Relaxed point defects in Ba4Sn3O10 (Cmce)

Each is one defect in a periodic cell, named by the atoms that it adds and removes. Nearby atoms may have rearranged, and its site needn't be the most stable one. Unless it was free, the lattice is the bulk crystal's, which may come from another functional.

S in place of one Sn atom (Ba24O60SSn17, charge +2), loosely relaxed in r2SCAN:
102
Lattice="-8.9747 -6.7122 0 8.9747 -6.7122 0 0 0 13.8413" pbc="T T T"
Sn -3.016 -6.769 0.003
Sn 2.946 -6.696 0.008
O 1.361 -1.314 0.384
O -1.656 -8.285 0.487
O 1.614 -8.229 0.483
O 4.345 -8.185 0.506
O -1.38 -1.588 0.518
O -4.383 -8.252 0.554
Ba -2.96 -3.563 1.588
Ba 2.941 -3.566 1.646
Ba -0.071 -10.285 1.681
O 0.068 -12.964 1.869
Ba -5.951 -6.327 2.015
O -2.962 -6.349 2.028
Ba -0.015 -6.28 1.95
O 2.947 -6.324 2.038
Ba 5.97 -6.29 1.954
Sn 2.986 -8.542 2.121
Sn 0.037 -1.721 2.064
O 2.964 -10.515 2.165
Sn -3.006 -8.539 2.168
O 0.099 -3.71 2.203
O -3.041 -10.5 2.369
O -1.442 -8.315 3.411
O 1.532 -1.491 3.424
O 1.516 -8.32 3.466
O 4.468 -8.314 3.493
O -1.433 -1.499 3.471
O -4.438 -8.235 3.554
O 2.961 -3.77 4.664
O -2.933 -3.747 4.703
O 0.013 -10.493 4.806
Sn -5.989 -8.514 4.8
Sn 0.011 -8.518 4.766
Sn 6.017 -8.485 4.778
O -5.959 -6.282 4.934
O 0.004 -6.297 4.853
Ba 2.992 -6.297 4.933
O 5.991 -6.285 4.939
Ba 0.021 -13.018 4.958
Ba -2.985 -6.28 4.985
Ba -3.009 -10.251 5.249
Ba 0.004 -3.54 5.242
Ba 3.026 -10.24 5.269
O -1.361 -8.185 6.374
O 1.379 -8.173 6.391
O -1.61 -1.465 6.446
O 1.614 -1.471 6.415
O -4.647 -8.237 6.483
O 4.656 -8.176 6.472
Sn -5.98 -6.712 6.943
Sn -0.001 -6.677 6.88
Sn 6.018 -6.689 6.958
O -1.375 -5.225 7.417
O 1.363 -5.216 7.412
O -1.592 -11.921 7.525
O 1.692 -11.882 7.477
O -4.548 -5.257 7.474
O 4.637 -5.173 7.493
Ba 0.029 -9.856 8.165
Ba -2.899 -3.17 8.4
Ba 2.827 -3.158 8.448
Ba -2.963 -7.213 8.92
Ba 2.966 -7.169 8.866
O -0.012 -7.128 8.911
O -6.067 -7.054 8.995
Sn -5.885 -4.878 9.031
Ba 0.005 -0.489 8.995
O 6.099 -6.994 9.051
Sn -0.015 -4.945 9.058
Sn 5.95 -4.845 9.05
O 0 -2.979 9.132
O 3.02 -9.654 9.25
O -2.574 -9.693 9.361
O 1.531 -5.25 10.323
O 1.289 -11.801 10.382
O -1.543 -5.203 10.355
O -4.652 -5.219 10.548
O 4.681 -5.101 10.553
O -0.987 -11.551 10.994
O 0.502 -9.687 11.24
S 0.367 -11.145 11.351
O 2.946 -2.958 11.45
O -3.045 -2.997 11.641
Sn -3.017 -4.968 11.71
Sn 2.981 -4.909 11.685
O -3.006 -7.164 11.815
O 3.046 -7.102 11.807
O -0.058 -0.668 11.759
Ba -6.041 -7.256 11.929
Ba 5.966 -7.173 11.927
Ba -0.015 -7.097 11.866
Ba 3.248 -9.789 12.32
Ba -0.042 -3.216 12.312
Ba -3.014 -10.022 12.48
O 0.867 -11.541 12.713
O -1.65 -5.286 13.328
O 1.551 -5.273 13.271
O -4.394 -5.283 13.374
O 4.235 -5.148 13.385
O -1.714 -12.096 13.624
Sn 8.747 -6.706 13.642

S in place of one Sn atom (Ba24O60SSn17), loosely relaxed in r2SCAN:
102
Lattice="-8.9747 -6.7122 0 8.9747 -6.7122 0 0 0 13.8413" pbc="T T T"
O -1.364 -1.467 0.446
O 1.359 -1.464 0.443
O -1.63 -8.286 0.498
O 1.631 -8.285 0.496
O -4.352 -8.226 0.521
O 4.352 -8.225 0.522
Ba 0.001 -10.324 1.514
Ba -2.937 -3.553 1.606
Ba 2.937 -3.551 1.606
Ba -6.021 -6.277 1.9
Ba -0.001 -6.294 1.939
Ba 6.02 -6.275 1.902
O -0.001 -13.024 2
O -2.92 -6.337 2.014
O 2.918 -6.336 2.014
Sn -0.001 -1.731 2.027
Sn -3.006 -8.536 2.157
Sn 3.005 -8.536 2.156
O -0.001 -3.734 2.154
O -3.095 -10.494 2.335
O 3.09 -10.495 2.333
O -1.491 -1.575 3.436
O 1.491 -1.576 3.433
O -1.492 -8.311 3.46
O 1.49 -8.307 3.457
O -4.452 -8.206 3.522
O 4.451 -8.208 3.523
O -3.002 -3.756 4.685
O 3.002 -3.756 4.685
Sn -5.996 -8.491 4.774
Sn 0 -8.514 4.766
Sn 5.995 -8.492 4.775
O -0.002 -6.275 4.848
Ba 0 -13.021 4.895
O 0.006 -10.481 4.898
O -6.007 -6.274 4.93
O 6.003 -6.274 4.932
Ba -3.007 -6.279 4.954
Ba 3.007 -6.278 4.955
Ba 0 -3.514 5.227
Ba 3.021 -10.251 5.271
Ba -3.023 -10.248 5.274
O -1.371 -8.152 6.383
O 1.373 -8.149 6.382
O -1.612 -1.48 6.411
O 1.612 -1.481 6.409
O -4.652 -8.191 6.454
O 4.653 -8.195 6.457
Sn -6.012 -6.698 6.942
Sn -0.001 -6.655 6.878
Sn 6.011 -6.698 6.944
O -1.366 -5.19 7.413
O 1.364 -5.188 7.411
O -1.645 -11.888 7.467
O 1.639 -11.894 7.473
O -4.603 -5.241 7.494
O 4.597 -5.247 7.498
Ba 0.004 -9.869 8.147
Ba -2.936 -3.154 8.465
Ba 2.941 -3.15 8.463
Ba -2.99 -7.156 8.894
Ba 2.989 -7.16 8.892
O 0.002 -7.111 8.906
O -6.095 -7.056 8.999
O 6.103 -7.053 9.002
Ba 0.002 -0.456 8.986
Sn -5.968 -4.876 9.067
Sn 0.002 -4.904 9.053
Sn 5.968 -4.875 9.065
O -2.994 -9.642 9.171
O 2.971 -9.644 9.178
O -0.003 -2.947 9.153
O -1.54 -5.214 10.326
O 1.549 -5.212 10.32
O 1.242 -11.682 10.395
O -1.212 -11.645 10.363
O -4.654 -5.199 10.533
O 4.668 -5.197 10.546
S 0.008 -11.315 11.299
O 0.028 -9.777 11.337
O -3.014 -2.98 11.578
O 3.013 -2.978 11.576
Sn -2.998 -4.94 11.696
Sn 3.002 -4.938 11.696
O -2.985 -7.154 11.807
O 2.988 -7.151 11.806
Ba 0 -7.121 11.806
O -0.008 -0.617 11.752
Ba -6.051 -7.189 11.975
Ba 6.048 -7.194 11.982
Ba -3.024 -9.993 12.429
Ba 3.023 -9.992 12.421
Ba 0.001 -3.157 12.372
O -1.582 -5.291 13.287
O 1.582 -5.292 13.283
O -4.289 -5.23 13.378
O 4.288 -5.226 13.382
Sn -0.003 -13.253 13.635
O -1.568 -11.962 13.589
O 1.564 -11.964 13.588
Sn -2.959 -6.753 13.833
Sn 2.961 -6.752 13.834

S in place of one Sn atom (Ba24O60SSn17, charge +1, atomic moments summing to 0.9 μB), loosely relaxed in r2SCAN:
102
Lattice="-8.9747 -6.7122 0 8.9747 -6.7122 0 0 0 13.8413" pbc="T T T"
O -1.36 -1.47 0.449
O 1.361 -1.469 0.449
O -1.634 -8.268 0.48
O 1.632 -8.269 0.479
O -4.357 -8.208 0.521
O 4.358 -8.21 0.521
Ba 0 -10.292 1.433
Ba -2.955 -3.551 1.6
Ba 2.957 -3.552 1.6
Ba -6.012 -6.285 1.907
Ba 0.001 -6.285 1.946
Ba 6.01 -6.287 1.906
O 0 -13 1.95
O -2.924 -6.338 2.022
O 2.924 -6.336 2.024
Sn -3.004 -8.539 2.145
Sn 3.003 -8.537 2.143
Sn 0 -1.733 2.053
O 0.001 -3.726 2.199
O -3.091 -10.504 2.282
O 3.09 -10.502 2.28
O -1.484 -8.356 3.445
O 1.484 -8.356 3.444
O -1.491 -1.527 3.437
O 1.491 -1.528 3.437
O -4.461 -8.213 3.508
O 4.46 -8.214 3.508
O -2.989 -3.749 4.688
O 2.99 -3.746 4.688
Sn -5.998 -8.485 4.776
Sn 0 -8.516 4.767
Sn 5.998 -8.488 4.774
O 0 -6.282 4.83
Ba 0.002 -13.006 4.908
O -5.995 -6.27 4.933
Ba -2.996 -6.276 4.935
Ba 2.996 -6.274 4.935
O 5.995 -6.272 4.935
O 0 -10.471 4.99
Ba -0.001 -3.52 5.231
Ba -3.02 -10.238 5.267
Ba 3.02 -10.238 5.266
O -1.38 -8.133 6.378
O 1.381 -8.133 6.378
O -1.617 -1.469 6.417
O 1.616 -1.471 6.418
O -4.644 -8.185 6.463
O 4.646 -8.184 6.463
Sn -6.004 -6.694 6.946
Sn 0 -6.654 6.864
Sn 6.004 -6.692 6.95
O -1.364 -5.19 7.407
O 1.364 -5.19 7.406
O -1.62 -11.916 7.502
O 1.622 -11.917 7.503
O -4.624 -5.198 7.489
O 4.623 -5.197 7.489
Ba 0 -9.865 8.133
Ba -2.902 -3.158 8.446
Ba 2.903 -3.159 8.446
Ba -2.981 -7.165 8.869
Ba 2.985 -7.163 8.868
O 0.001 -7.113 8.902
O -6.079 -7.042 9.012
O 6.081 -7.044 9.014
Ba -0.001 -0.472 8.954
Sn -5.972 -4.87 9.064
Sn 0.001 -4.922 9.055
Sn 5.973 -4.873 9.062
O 0.001 -2.96 9.153
O -2.813 -9.653 9.273
O 2.814 -9.65 9.274
O -1.541 -5.221 10.324
O 1.544 -5.221 10.323
O -1.201 -11.695 10.504
O 1.207 -11.698 10.506
O -4.651 -5.165 10.523
O 4.655 -5.165 10.525
S 0.002 -11.422 11.418
O -3.007 -2.977 11.555
O 3.008 -2.974 11.554
O 0.004 -9.941 11.683
Sn -2.997 -4.939 11.694
Sn 2.999 -4.936 11.692
O 0 -0.608 11.738
O -3.005 -7.144 11.8
Ba -0.002 -7.142 11.829
O 3.006 -7.142 11.802
Ba -6.019 -7.194 11.944
Ba 6.021 -7.196 11.944
Ba 0.001 -3.184 12.323
Ba -3.052 -9.948 12.368
Ba 3.053 -9.947 12.368
O -1.584 -5.286 13.283
O 1.586 -5.288 13.281
O -1.478 -11.946 13.41
O 1.477 -11.945 13.408
O -4.299 -5.222 13.373
O 4.298 -5.223 13.373
Sn -0.001 -13.339 13.657
Sn -2.966 -6.739 13.834
Sn 2.967 -6.74 13.839

S in place of one Sn atom (Ba24O60SSn17, charge +2), loosely relaxed in HSE06:
102
Lattice="-8.9747 -6.7122 0 8.9747 -6.7122 0 0 0 13.8413" pbc="T T T"
Sn -3.012 -6.769 0.005
Sn 2.943 -6.695 0.009
O 1.351 -1.316 0.392
O -1.661 -8.28 0.507
O 1.617 -8.213 0.496
O 4.337 -8.179 0.512
O -1.375 -1.597 0.535
O -4.371 -8.247 0.568
Ba -2.957 -3.554 1.596
Ba 2.941 -3.567 1.649
Ba -0.072 -10.28 1.683
O 0.07 -12.963 1.857
Ba 5.973 -6.278 1.946
Ba -5.959 -6.316 2.012
O -2.961 -6.338 2.018
Ba -0.014 -6.274 1.953
O 2.946 -6.315 2.025
Sn 2.985 -8.535 2.12
Sn 0.045 -1.717 2.072
O 2.962 -10.501 2.174
Sn -3.006 -8.525 2.174
O 0.106 -3.699 2.212
O -3.037 -10.479 2.368
O -1.446 -8.295 3.417
O 1.54 -1.477 3.424
O 1.515 -8.299 3.463
O 4.469 -8.301 3.485
O -4.441 -8.214 3.548
O -1.434 -1.479 3.467
O 2.96 -3.753 4.637
O -2.929 -3.731 4.679
O 0.009 -10.473 4.788
Sn -5.985 -8.505 4.799
Sn 0.012 -8.503 4.762
Sn 6.017 -8.475 4.771
O -5.965 -6.275 4.945
O 0.003 -6.287 4.864
Ba 2.996 -6.29 4.924
O 5.995 -6.279 4.948
Ba 0.023 -13.011 4.96
Ba -2.991 -6.267 4.991
Ba -3.017 -10.249 5.226
Ba 0.003 -3.533 5.217
Ba 3.03 -10.237 5.26
O -1.352 -8.171 6.368
O 1.37 -8.16 6.381
O -1.614 -1.464 6.429
O 1.617 -1.469 6.399
O -4.659 -8.23 6.471
O 4.672 -8.174 6.459
Sn -5.985 -6.712 6.945
Sn 0 -6.667 6.881
Sn 6.024 -6.691 6.955
O -1.368 -5.225 7.437
O 1.355 -5.213 7.429
O -1.598 -11.924 7.541
O 1.696 -11.886 7.493
O -4.555 -5.265 7.488
O 4.64 -5.184 7.498
Ba 0.02 -9.862 8.137
Ba -2.889 -3.176 8.393
Ba 2.806 -3.157 8.447
Ba -2.957 -7.225 8.938
Ba 2.963 -7.183 8.869
O -0.01 -7.128 8.901
O -6.077 -7.06 8.987
O 6.114 -6.991 9.039
Sn -5.883 -4.884 9.038
Sn 5.939 -4.851 9.045
Ba -0.004 -0.489 9.012
Sn -0.014 -4.951 9.066
O 0 -2.991 9.142
O 3.032 -9.669 9.241
O -2.588 -9.72 9.36
O 1.531 -5.257 10.33
O 1.302 -11.811 10.391
O -1.537 -5.216 10.367
O -4.645 -5.242 10.539
O 4.684 -5.126 10.553
O -0.972 -11.561 11
O 0.501 -9.709 11.239
S 0.375 -11.16 11.347
O 2.951 -2.976 11.463
O -3.064 -3.011 11.637
Sn -3.023 -4.98 11.709
Sn 2.985 -4.917 11.68
O -2.997 -7.173 11.833
O 3.049 -7.106 11.821
O -0.07 -0.698 11.786
Ba -6.033 -7.279 11.941
Ba 5.96 -7.183 11.922
Ba -0.011 -7.093 11.867
Ba 3.258 -9.784 12.31
Ba -0.048 -3.22 12.321
Ba -3.004 -10.043 12.491
O 0.855 -11.53 12.706
O -1.659 -5.286 13.316
O 1.558 -5.276 13.256
O -4.387 -5.289 13.363
O 4.23 -5.154 13.373
O 7.251 -5.424 13.628
Sn 8.739 -6.722 13.65

S in place of one Sn atom (Ba24O60SSn17, charge +1, atomic moments summing to 0.9 μB), loosely relaxed in HSE06:
102
Lattice="-8.9747 -6.7122 0 8.9747 -6.7122 0 0 0 13.8413" pbc="T T T"
O -1.641 -8.259 0.493
O 1.641 -8.259 0.493
O -4.35 -8.203 0.529
O 4.35 -8.201 0.529
O -1.361 -1.462 0.463
O 1.36 -1.46 0.462
Ba 0 -10.282 1.402
Ba -2.953 -3.546 1.602
Ba 2.953 -3.547 1.603
O 0.001 -12.994 1.936
Ba -6.021 -6.274 1.897
Ba 0 -6.279 1.949
Ba 6.022 -6.273 1.897
O -2.92 -6.324 2.007
O 2.919 -6.325 2.006
Sn -3.003 -8.523 2.146
Sn 3.003 -8.524 2.146
Sn 0 -1.722 2.055
O 0 -3.708 2.203
O -3.087 -10.48 2.288
O 3.087 -10.482 2.286
O -1.487 -8.324 3.444
O 1.486 -8.325 3.443
O -1.495 -1.512 3.435
O 1.495 -1.512 3.435
O -4.461 -8.191 3.502
O 4.46 -8.192 3.502
O -2.999 -3.731 4.656
O 3 -3.732 4.656
Sn -5.993 -8.476 4.771
Sn 0 -8.505 4.757
Sn 5.993 -8.474 4.771
O 0 -6.273 4.845
Ba -0.001 -13.001 4.901
O -5.997 -6.263 4.946
Ba -2.999 -6.267 4.933
Ba 2.999 -6.268 4.933
O 5.997 -6.262 4.946
O 0 -10.46 4.954
Ba -3.021 -10.244 5.235
Ba 3.021 -10.242 5.235
Ba 0 -3.511 5.204
O -4.655 -8.181 6.449
O -1.368 -8.133 6.367
O 1.369 -8.133 6.367
O -1.622 -1.471 6.402
O 1.623 -1.471 6.401
O 4.656 -8.181 6.451
Sn -6.008 -6.696 6.949
Sn 0 -6.653 6.869
Sn 6.01 -6.696 6.949
O -1.359 -5.199 7.424
O 1.36 -5.199 7.424
O -1.625 -11.924 7.523
O 1.627 -11.923 7.522
O -4.628 -5.212 7.505
O 4.629 -5.212 7.507
Ba 0 -9.879 8.102
Ba -2.882 -3.167 8.436
Ba 2.884 -3.167 8.435
Ba -2.972 -7.188 8.889
Ba 2.973 -7.188 8.889
O 0 -7.117 8.896
O -6.093 -7.048 9.005
O 6.095 -7.047 9.005
Ba 0.001 -0.475 8.985
Sn -5.965 -4.881 9.068
Sn 0.001 -4.935 9.058
Sn 5.967 -4.881 9.069
O 0.001 -2.979 9.156
O -2.8 -9.676 9.284
O 2.803 -9.677 9.284
O -1.539 -5.232 10.333
O 1.542 -5.232 10.331
O -1.192 -11.719 10.545
O 1.2 -11.722 10.545
O -4.657 -5.188 10.53
O 4.661 -5.187 10.533
S 0.005 -11.416 11.424
O -3.021 -2.987 11.552
O 3.021 -2.987 11.552
O 0.005 -9.949 11.681
Sn -3.001 -4.941 11.689
Sn 3.002 -4.942 11.689
O -2.999 -7.146 11.816
Ba 0.001 -7.121 11.829
O 3 -7.146 11.815
O -0.001 -0.654 11.766
Ba -6.025 -7.208 11.949
Ba 6.025 -7.207 11.95
Ba 0 -3.186 12.339
Ba -3.056 -9.956 12.379
Ba 3.06 -9.953 12.378
O -1.594 -5.288 13.271
O 1.593 -5.288 13.27
O -1.468 -11.952 13.399
O 1.464 -11.95 13.393
O -4.295 -5.224 13.361
O 4.293 -5.223 13.362
Sn -0.002 -13.341 13.651
Sn -2.967 -6.737 13.834
Sn 2.966 -6.736 13.833

S in place of one Sn atom (Ba24O60SSn17), loosely relaxed in HSE06:
102
Lattice="-8.9747 -6.7122 0 8.9747 -6.7122 0 0 0 13.8413" pbc="T T T"
O -1.637 -8.278 0.51
O 1.637 -8.277 0.51
O -4.34 -8.218 0.537
O 4.34 -8.217 0.538
O -1.36 -1.463 0.464
O 1.357 -1.461 0.461
Ba 0.001 -10.329 1.509
Ba -2.936 -3.546 1.611
Ba 2.936 -3.545 1.612
Ba -6.037 -6.268 1.896
Ba -0.001 -6.283 1.946
Ba 6.036 -6.267 1.899
O -0.001 -13.015 2.007
O -2.914 -6.33 2.006
O 2.913 -6.329 2.007
Sn -0.001 -1.715 2.033
Sn -3.004 -8.526 2.162
Sn 3.003 -8.526 2.161
O -0.001 -3.713 2.175
O -3.096 -10.477 2.347
O 3.093 -10.477 2.346
O -1.491 -1.561 3.442
O 1.491 -1.561 3.44
O -1.491 -8.295 3.46
O 1.489 -8.292 3.458
O -4.455 -8.187 3.516
O 4.453 -8.19 3.518
O -3.015 -3.745 4.656
O 3.016 -3.745 4.656
Sn -5.993 -8.486 4.769
Sn 0 -8.501 4.764
Sn 5.993 -8.486 4.771
Ba 0 -13.011 4.885
O 0.003 -10.463 4.883
O -6.005 -6.271 4.939
Ba -3.006 -6.274 4.95
O -0.002 -6.265 4.857
O 6.002 -6.271 4.94
Ba 3.005 -6.273 4.95
Ba 0 -3.508 5.219
Ba -3.024 -10.251 5.254
Ba 3.023 -10.252 5.253
O -4.661 -8.189 6.438
O 4.662 -8.191 6.442
O -1.363 -8.14 6.372
O 1.364 -8.137 6.371
O -1.62 -1.478 6.396
O 1.621 -1.48 6.394
Sn -6.013 -6.702 6.941
Sn 6.013 -6.701 6.942
Sn -0.001 -6.648 6.878
O -1.36 -5.193 7.428
O 1.357 -5.191 7.425
O -1.653 -11.897 7.476
O 1.647 -11.903 7.481
O -4.608 -5.252 7.499
O 4.604 -5.256 7.504
Ba 0.003 -9.877 8.119
Ba -2.928 -3.162 8.463
Ba 2.932 -3.16 8.462
Ba -2.987 -7.174 8.903
Ba 2.985 -7.178 8.901
O 0.001 -7.11 8.897
O -6.102 -7.06 8.988
O 6.108 -7.055 8.991
Ba 0.001 -0.47 8.996
Sn -5.962 -4.888 9.062
Sn 0.001 -4.916 9.059
Sn 5.962 -4.885 9.062
O -2.995 -9.662 9.183
O 2.98 -9.664 9.185
O -0.002 -2.965 9.167
O -1.54 -5.228 10.333
O 1.549 -5.227 10.326
O -1.194 -11.654 10.355
O 1.224 -11.686 10.382
O -4.657 -5.217 10.534
O 4.671 -5.214 10.547
S 0.009 -11.296 11.261
O 0.028 -9.782 11.272
O -3.024 -2.994 11.569
O 3.022 -2.992 11.568
Sn -3.001 -4.948 11.695
Sn 3.003 -4.947 11.695
O -2.984 -7.157 11.821
O 2.988 -7.154 11.821
Ba 0.001 -7.114 11.805
O -0.007 -0.636 11.784
Ba -6.049 -7.207 11.986
Ba 6.047 -7.211 11.991
Ba -3.034 -10 12.442
Ba 3.033 -9.998 12.435
Ba 0 -3.16 12.396
O -1.591 -5.294 13.28
O 1.589 -5.295 13.277
O -4.283 -5.234 13.369
O 4.28 -5.23 13.374
Sn -0.002 -13.25 13.646
O -1.568 -11.973 13.595
O 1.564 -11.974 13.595
Sn -2.959 -6.751 13.834
Sn 2.958 -6.749 13.835

Nb in place of one Sn atom (Ba24NbO60Sn17, charge +1), loosely relaxed in r2SCAN:
102
Lattice="-8.9747 -6.7122 0 8.9747 -6.7122 0 0 0 13.8413" pbc="T T T"
Sn -2.986 -6.713 0.006
Sn 2.987 -6.712 0.005
O -4.354 -8.213 0.512
O -1.631 -8.218 0.507
O 1.632 -8.218 0.507
O 4.355 -8.212 0.513
O -1.368 -1.492 0.5
O 1.369 -1.492 0.5
Ba 0 -10.262 1.605
Ba -2.978 -3.558 1.603
Ba 2.977 -3.557 1.603
O 0.001 -12.995 1.964
Ba -5.971 -6.304 1.974
O -2.985 -6.307 2.027
Ba 0 -6.295 1.968
O 2.986 -6.306 2.026
Ba 5.973 -6.305 1.974
Sn -2.992 -8.535 2.138
Sn 2.993 -8.534 2.138
Sn 0 -1.801 2.13
O -2.981 -10.505 2.249
O 2.981 -10.504 2.248
O 0 -3.772 2.253
O -4.481 -8.267 3.47
O -1.493 -8.267 3.454
O 1.494 -8.267 3.454
O 4.481 -8.267 3.471
O -1.495 -1.518 3.453
O 1.496 -1.518 3.452
O 0.001 -10.496 4.707
O -2.97 -3.781 4.657
O 2.971 -3.779 4.657
Sn -5.988 -8.522 4.783
Sn 0 -8.525 4.772
Sn 5.989 -8.524 4.782
O -5.98 -6.295 4.904
O 0 -6.301 4.89
O 5.981 -6.296 4.906
Ba 0.002 -13.012 4.954
Ba -2.996 -6.299 4.957
Ba 2.995 -6.298 4.957
Ba -3.006 -10.262 5.306
Ba 3.009 -10.263 5.304
Ba 0.001 -3.549 5.317
O -4.63 -8.214 6.423
O -1.359 -8.207 6.403
O 1.36 -8.207 6.403
O 4.632 -8.213 6.423
O -1.626 -1.49 6.411
O 1.625 -1.49 6.41
Sn -5.984 -6.709 6.924
Sn 0 -6.7 6.913
Sn 5.984 -6.708 6.928
O -1.363 -5.213 7.431
O 1.364 -5.213 7.432
O -1.624 -11.926 7.456
O 1.626 -11.926 7.456
O -4.626 -5.21 7.452
O 4.625 -5.21 7.451
Ba 0 -9.876 8.312
Ba -2.974 -3.165 8.483
Ba 2.975 -3.164 8.482
Ba -2.99 -7.139 8.892
O 0.001 -7.122 8.939
Ba 2.991 -7.138 8.892
Ba 0 -0.444 8.879
O -6.019 -7.103 8.959
O 6.019 -7.104 8.962
Sn -5.982 -4.888 9.065
Sn 0 -4.902 9.057
Sn 5.982 -4.89 9.063
O -2.925 -9.644 9.222
O 2.923 -9.642 9.224
O 0 -2.936 9.17
O -1.45 -11.835 10.417
O 1.449 -11.838 10.416
O -4.527 -5.179 10.414
O -1.501 -5.169 10.377
O 1.502 -5.169 10.377
O 4.527 -5.179 10.413
O -3.034 -2.936 11.585
O 3.035 -2.937 11.585
Nb 0 -11.521 11.668
O 0.003 -9.677 11.675
Sn -2.997 -4.906 11.698
Sn 2.997 -4.906 11.698
O -2.991 -7.126 11.82
O 2.992 -7.126 11.819
O 0 -0.467 11.792
Ba -5.987 -7.141 11.879
Ba 0 -7.075 11.873
Ba 5.989 -7.142 11.88
Ba 0 -3.166 12.247
Ba -3.087 -9.861 12.3
Ba 3.089 -9.861 12.3
O -1.329 -11.919 13.236
O 1.331 -11.92 13.236
O -4.349 -5.222 13.34
O -1.624 -5.222 13.315
O 1.624 -5.222 13.315
O 4.35 -5.221 13.34
Sn 0.001 -0.022 13.793

Nb in place of one Sn atom (Ba24NbO60Sn17, charge -1), loosely relaxed in r2SCAN:
102
Lattice="-8.9747 -6.7122 0 8.9747 -6.7122 0 0 0 13.8413" pbc="T T T"
Sn -2.971 -6.756 0
Sn 2.983 -6.752 0.008
O -1.636 -8.285 0.513
O 1.637 -8.277 0.501
O -4.351 -8.247 0.527
O 4.351 -8.243 0.538
O -1.345 -1.57 0.513
O 1.332 -1.555 0.505
Ba -0.001 -10.34 1.561
Ba -2.97 -3.575 1.591
Ba 2.949 -3.577 1.622
Ba -6.023 -6.33 1.953
O -2.956 -6.339 2.017
Ba -0.001 -6.319 1.951
O 2.947 -6.333 2.022
Ba 6.006 -6.337 1.968
O -0.017 -13.091 2.06
Sn 2.983 -8.566 2.148
Sn -0.005 -1.809 2.103
Sn -2.995 -8.563 2.151
O 0.016 -3.799 2.239
O -3.011 -10.528 2.323
O 2.991 -10.528 2.341
O -1.486 -8.302 3.449
O 1.478 -8.291 3.452
O -4.466 -8.24 3.487
O 4.448 -8.239 3.492
O -1.507 -1.636 3.47
O 1.502 -1.61 3.46
O -3.107 -3.786 4.664
O 3.076 -3.787 4.653
Sn -5.979 -8.527 4.788
Sn -0.005 -8.505 4.774
Sn 5.962 -8.528 4.79
O -0.004 -6.258 4.824
Ba -0.013 -13.029 4.939
O 0.004 -10.477 4.859
O -6.017 -6.299 4.92
Ba -3.029 -6.289 4.945
O 5.997 -6.304 4.913
Ba 3.004 -6.293 4.96
Ba -3.022 -10.278 5.314
Ba 3.013 -10.278 5.322
Ba -0.006 -3.504 5.293
O -4.636 -8.209 6.416
O 4.615 -8.195 6.423
O -1.385 -8.102 6.361
O 1.355 -8.112 6.385
O -1.642 -1.51 6.394
O 1.622 -1.503 6.391
Sn -0.016 -6.583 6.85
Sn 5.995 -6.721 6.95
Sn -6.01 -6.722 6.951
O -1.637 -11.922 7.443
O -1.363 -5.071 7.352
O 1.37 -5.118 7.369
O 1.633 -11.913 7.497
O -4.618 -5.281 7.452
O 4.617 -5.26 7.466
Ba -0.034 -9.843 8.097
Ba -3.008 -3.155 8.478
Ba 3.014 -3.157 8.5
O -0.061 -6.955 8.844
Ba 2.899 -7.204 8.898
Ba -2.963 -7.125 8.863
O -6.045 -7.137 8.971
O 6.062 -7.11 8.982
Sn 0.005 -4.816 9.023
O 3.329 -9.679 9.136
O -3.138 -9.624 9.133
Sn -5.973 -4.905 9.113
Sn 5.994 -4.875 9.083
Ba 0.011 -0.332 9.085
O 0.059 -2.864 9.218
O -1.473 -11.708 10.435
O 0.586 -9.178 10.45
O -4.455 -5.286 10.398
O 1.508 -5.171 10.354
O 4.507 -5.219 10.407
O -1.487 -5.108 10.37
O 1.586 -11.862 10.561
Sn 0.065 -10.791 11.528
O 3.064 -2.97 11.649
Ba 0.015 -7.108 11.748
Sn -2.974 -4.933 11.705
Sn 2.987 -4.941 11.695
O -3.076 -2.959 11.65
O -2.924 -7.176 11.825
O 3.011 -7.143 11.823
Ba -6.004 -7.139 11.91
Ba 6.021 -7.124 11.866
O -0.032 -0.637 11.91
Ba 3.187 -9.842 12.191
Ba -3.174 -9.924 12.337
Ba 0.008 -3.234 12.393
O -4.338 -5.278 13.329
O 1.62 -5.272 13.317
O -1.628 -5.243 13.343
O 4.334 -5.254 13.351
Nb -0.022 -13.368 13.703
O -1.53 -12.208 13.657
O 1.475 -12.189 13.653
